Relaxed surfaces of Sr5Cr2N6 (C2/c)

Miller indices refer to the conventional cell with roughly a = 10.3 Å, b = 6.6 Å, c = 13.6 Å, beta = 101.5°. A slab's termination, or an adsorbate's site, needn't be the most stable one. Unless it was free, the lattice is the bulk crystal's, which may come from another functional.

A (021) slab (16 Cr, 48 N and 40 Sr atoms, net moment 1.2 μB), relaxed in r2SCAN with the first 38 atoms held:
104
Lattice="10.2516 0 0 2.4636 13.6562 0 0 0 27.8977" pbc="T T F"
N 6.255 4.942 11.742
Cr 6.426 6.806 11.728
Cr 10.221 13.597 11.882
N 2.628 3.75 12.222
N 9.913 3.938 12.295
Sr 6.88 12.555 12.281
N 7.928 7.388 12.44
N 4.962 7.576 12.513
Sr 3.173 12.427 12.454
Cr 10.084 11.385 12.853
Cr 1.163 4.519 13.007
N 1.334 6.384 12.992
N 11.548 10.34 13.192
N 8.582 10.54 13.214
Sr 9.968 8.315 13.583
N 10.255 13.031 13.729
Sr 4.504 5.258 13.842
Sr 6.542 9.189 13.797
Sr 3.129 8.707 13.871
Sr 9.586 1.841 14.026
Sr 6.173 1.36 14.101
Sr 8.211 5.291 14.055
N 4.924 11.174 14.169
Sr 2.747 2.233 14.315
N 4.134 0.008 14.684
N 1.167 0.209 14.706
N 1.129 4.165 14.905
Cr 1.3 6.03 14.891
Cr 5.095 12.82 15.045
N 7.754 2.973 15.385
Sr 12.006 11.778 15.444
N 4.787 3.161 15.458
N 2.803 6.611 15.603
Sr 8.299 11.65 15.617
N 10.087 6.799 15.676
Cr 4.958 10.608 16.016
Cr 6.289 3.742 16.17
N 6.46 5.607 16.156
Sr 6.319 3.154 7.521
Sr 2.968 4.098 7.786
Sr 9.88 3.831 7.855
Sr 8.03 7.057 7.897
Sr 2.758 13.329 7.925
N 5.194 12.972 8.043
N 1.59 1.962 8.434
N 4.485 1.665 8.454
Cr 2.976 0.951 8.787
N 1.166 5.565 8.94
Cr 11.4 7.309 8.863
N 7.821 4.667 9.005
N 4.899 4.639 9.149
Sr 8.345 13.142 9.217
N 9.916 8.121 9.271
N 2.527 8.102 9.45
Cr 5.136 12.329 9.726
Cr 6.31 5.323 9.837
N 6.547 7.216 9.894
Sr 4.772 9.105 9.961
Sr 11.594 10.288 10
N 3.581 11.629 9.971
N 6.45 11.243 10.105
N 2.907 0.328 10.603
Sr 8.235 9.491 10.69
Sr 9.529 6.014 10.816
Sr 1.036 2.134 10.885
Sr 4.532 2.663 10.868
Sr 3.108 6.075 10.872
Sr 7.897 2.955 11.029
N 9.931 11.925 11.09
N 9.243 0.776 11.635
N 6.337 0.961 11.557
N 6.378 9.587 16.341
N 3.472 9.772 16.262
N 5.249 12.28 16.808
Sr 4.818 7.593 16.869
Sr 9.608 4.474 17.026
Sr 8.183 7.887 17.03
Sr 11.68 8.415 17.014
Sr 3.186 4.533 17.082
Sr 4.48 1.057 17.208
N 9.808 10.22 17.294
N 8.729 12.963 17.791
Sr 1.121 0.261 17.898
Sr 7.943 1.444 17.936
N 11.597 12.576 17.926
N 6.168 3.333 18.003
Cr 6.404 5.227 18.06
Cr 10.043 11.876 18.171
N 10.188 2.447 18.448
N 2.8 2.428 18.628
N 7.815 5.912 18.749
Sr 6.833 11.064 18.682
N 4.892 5.881 18.892
Cr 1.316 3.239 19.035
N 1.297 4.984 18.957
Cr 9.738 9.599 19.111
N 8.23 8.884 19.444
N 11.125 8.587 19.464
N 9.984 11.233 19.854
Sr 4.686 3.492 20.001
Sr 2.835 6.717 20.044
Sr 2.169 10.877 19.974
Sr 9.746 6.451 20.111
Sr 6.395 7.395 20.377

A (112) slab (12 Cr, 36 N and 30 Sr atoms, net moment 0.1 μB), relaxed in r2SCAN with the first 30 atoms held:
78
Lattice="6.0731 0 0 -1.3326 18.1726 0 0 0 27.3488" pbc="T T F"
N 0.393 17.253 11.624
Sr 3.481 2.993 11.712
Sr 3.257 10.799 11.764
N -1.06 14.711 11.853
Sr 0.299 1.08 12.438
N 2.176 5.123 12.389
Sr 4.987 6.304 12.431
N 5.679 3.614 12.766
Sr 2.481 14.809 12.929
Cr -0.67 16.232 12.873
N 1.61 12.307 13.186
Sr 0.165 9.983 13.292
N 3.856 17.117 13.295
Cr 1.17 3.918 13.515
N 1.149 7.667 13.682
N 2.096 2.365 13.806
Cr 2.074 6.115 13.974
Sr 3.08 0.049 14.197
N 4.128 11.088 14.194
N 0.301 15.898 14.303
Cr 2.582 11.973 14.616
Sr -0.57 13.396 14.56
N 3.638 6.418 14.723
Sr 4.331 3.729 15.058
N 1.069 4.91 15.1
Sr 2.945 8.952 15.05
N 2.972 13.494 15.636
Sr 4.728 17.407 15.725
Sr -0.237 7.04 15.776
N 1.519 10.952 15.865
Sr 0.861 7.191 7.466
Sr 1.274 15.746 7.734
Sr 3.498 10.045 7.86
Sr 3.705 4.873 8.131
N 3.391 0.049 8.416
N -0.511 8.839 8.562
Sr 0.893 0.511 8.659
N 3.046 7.376 8.78
Cr 3.854 1.576 9.008
N -0.789 16.118 9.123
N 2.602 2.722 9.287
Sr 3.874 13.916 9.428
Cr 4.591 7.615 9.567
N 5.5 6.11 9.694
N 4.716 11.302 9.828
Cr -0.48 9.813 10.099
N 5.159 1.588 10.164
Sr 0.518 3.911 10.194
N 1.672 14.951 10.167
Cr 0.064 15.765 10.593
Sr 2.917 17.186 10.62
N 1.042 10.078 10.833
Sr 0.518 12.709 10.907
Sr 1.755 7.519 11.003
N 4.561 8.621 11.172
N 4.66 1.413 16.32
Sr 1.557 2.622 16.557
Sr 1.443 15.504 16.562
N 0.799 18.103 16.752
Cr 1.892 12.476 16.869
Sr 5.138 10.991 17.041
N 0.347 13.275 17.148
Sr 2.701 6.166 17.265
N 4.06 8.409 17.337
Cr 3.716 0.194 17.41
N 3.822 3.939 17.621
N 3.243 16.889 17.63
Cr 4.573 2.385 17.927
N 0.441 6.957 18.226
N 2.906 12.134 18.19
Sr 4.29 14.251 18.21
Cr 5.341 8.219 18.505
N 0.039 2.607 18.629
N 3.469 1.252 18.858
Sr 2.27 9.78 18.872
N -0.194 9.67 19.077
Sr 1.11 0.364 19.153
Sr 5.57 4.931 19.317

A (110) slab (8 Cr, 24 N and 20 Sr atoms, net moment 1.1 μB), relaxed in r2SCAN with the first 20 atoms held:
52
Lattice="6.0731 0 0 -2.247 13.3388 0 0 0 25.2117" pbc="T T F"
N 3.857 4.605 10.507
Sr 1.677 6.301 10.949
N 0.736 0.436 11.02
Sr 3.793 9.115 11.197
N -0.484 10.964 11.517
N -0.854 7.027 11.75
Sr 1.751 12.806 11.696
Cr 4.829 5.198 11.85
Sr 2.412 2.813 11.989
N 0.302 4.238 12.045
N 2.61 7.924 13.167
Sr 0.5 9.349 13.222
Cr 4.156 6.963 13.362
N 3.766 5.135 13.462
Sr -1.087 12.694 13.515
N 3.395 1.197 13.695
Sr 5.192 3.047 14.014
N 2.176 11.725 14.192
Sr 1.235 5.86 14.263
N -0.946 7.557 14.705
Sr 4.122 9.796 7.542
Sr 5.013 0.028 8.083
Sr 2.332 3.633 8.095
N 0.01 8.375 8.058
Cr 1.453 7.451 8.173
N 0.892 1.686 8.425
N 1.196 5.807 8.516
Sr 4.681 6.355 8.713
N -0.487 12.276 8.838
N 2.753 8.206 9.041
Sr 0.986 10.303 9.31
Cr 1.79 0.683 9.45
N 3.38 1.305 9.807
N 3.117 11.38 9.989
Sr 5.466 2.679 10.119
Cr -1.406 12.02 10.413
Cr 4.32 0.142 14.798
Sr 3.518 9.483 15.088
N 5.871 0.781 15.219
N -0.468 10.858 15.407
Cr 1.123 11.479 15.763
Sr 1.928 1.855 15.907
N 0.162 3.953 16.168
N 1.159 13.224 16.377
Sr 4.303 5.803 16.491
N 1.715 6.352 16.695
N 2.02 10.473 16.786
Cr 1.459 4.708 17.039
Sr 0.57 8.526 17.097
Sr 3.966 12.136 17.127
N 2.903 3.785 17.155
Sr 4.865 2.37 17.675

A (10-1) slab (12 Cr, 36 N and 30 Sr atoms), relaxed in r2SCAN:
78
Lattice="6.5143 0 0 0 15.2801 0 0 0 28.6006" pbc="T T F"
Sr 0.297 4.686 7.917
Sr 2.96 12.326 7.917
N 6.311 2.287 7.981
N 3.46 9.927 7.981
Sr 1.761 0.739 8.271
Sr 1.496 8.379 8.271
N 6.021 6.749 9.415
N 3.751 14.389 9.415
Cr 5.581 2.248 9.469
Cr 4.191 9.888 9.469
N 3.678 2.064 9.613
N 6.094 9.704 9.613
Sr 3.901 4.984 9.765
Sr 5.871 12.624 9.765
Cr 4.21 0.456 10.341
Cr 5.562 8.096 10.341
N 6.078 0.741 10.44
N 6.054 3.672 10.353
N 3.694 8.381 10.44
N 3.717 11.312 10.353
Sr 0.612 5.608 11.449
Sr 2.645 13.248 11.449
Sr 1.641 2.256 11.462
Sr 1.617 9.896 11.462
N 3.562 0.363 11.996
N 6.209 8.003 11.996
N 2.972 4.767 12.157
N 0.285 12.407 12.157
Sr 3.841 7.137 12.632
Sr 5.93 14.777 12.632
Sr 4.812 2.887 12.674
Sr 4.96 10.527 12.674
N 0.36 1.549 13.786
N 2.897 9.189 13.786
N 0.442 4.588 13.907
Cr 2.363 4.677 13.876
N 2.815 12.228 13.907
Cr 0.894 12.317 13.876
Sr 0.771 7.636 14.301
Sr 2.486 15.276 14.301
Cr 0.894 2.955 14.726
N 2.815 3.044 14.695
Cr 2.363 10.595 14.726
N 0.442 10.684 14.695
N 2.897 6.083 14.816
N 0.36 13.723 14.816
Sr 4.96 4.746 15.929
Sr 4.812 12.386 15.929
Sr 5.93 0.495 15.97
Sr 3.841 8.135 15.97
N 0.285 2.865 16.445
N 2.972 10.505 16.445
N 6.209 7.269 16.606
N 3.562 14.91 16.606
Sr 1.617 5.376 17.141
Sr 1.641 13.016 17.141
Sr 2.645 2.024 17.153
Sr 0.612 9.664 17.153
N 3.717 3.961 18.249
N 3.694 6.891 18.163
N 6.054 11.601 18.249
N 6.078 14.531 18.163
Cr 5.562 7.176 18.261
Cr 4.209 14.816 18.261
Sr 5.871 2.648 18.837
Sr 3.901 10.288 18.837
N 6.094 5.569 18.989
N 3.677 13.209 18.989
Cr 4.191 5.384 19.133
Cr 5.581 13.024 19.133
N 3.751 0.884 19.187
N 6.021 8.524 19.187
Sr 1.496 6.894 20.331
Sr 1.761 14.534 20.331
N 3.46 5.345 20.621
N 6.311 12.985 20.621
Sr 2.96 2.946 20.685
Sr 0.297 10.586 20.685
